Relaxed surfaces of Pt5Te6 (P-31c)

Miller indices refer to the conventional cell with roughly a = 7.1 Å, c = 11.0 Å. A slab's termination, or an adsorbate's site, needn't be the most stable one. Unless it was free, the lattice is the bulk crystal's, which may come from another functional.

A (0001) slab (20 Pt and 24 Te atoms), relaxed in r2SCAN+D4:
44
Lattice="7.1803 0 0 0 12.4367 0 0 0 25.6462" pbc="T T F"
Pt 0.167 12.435 7.394
Te 5.034 0 8.567
Te 1.267 2.013 8.569
Te 4.855 4.167 8.599
Te 1.268 6.217 8.61
Te 4.858 8.268 8.598
Te 1.267 10.422 8.571
Pt 3.735 2.073 9.811
Pt 3.737 10.362 9.81
Pt 0.033 4.149 9.871
Pt 3.66 6.219 9.896
Pt 0.034 8.286 9.871
Pt 0.12 -0.001 10.197
Te 2.59 -0.001 11.288
Te 2.395 4.117 11.312
Te 6.025 6.218 11.328
Te 2.397 8.319 11.312
Te 6.033 2.117 11.392
Te 6.032 10.32 11.392
Pt 3.692 6.218 12.722
Pt 3.576 2.076 12.799
Pt 0.015 4.143 12.847
Pt 0.014 8.295 12.846
Pt 3.577 10.36 12.8
Pt 7.078 0 12.924
Te 4.746 0 14.318
Te 1.195 2.102 14.334
Te 4.737 4.102 14.254
Te 4.738 8.335 14.254
Te 1.193 10.336 14.335
Te 1 6.219 14.358
Pt 3.47 6.219 15.449
Pt 7.11 0 15.75
Pt 3.558 2.069 15.775
Pt 7.035 4.146 15.835
Pt 7.034 8.293 15.837
Pt 3.557 10.369 15.775
Te 2.322 0.001 17.037
Te 5.915 2.051 17.047
Te 5.913 10.387 17.048
Te 2.323 4.205 17.077
Te 5.736 6.218 17.079
Te 2.323 8.233 17.075
Pt 3.423 6.22 18.252
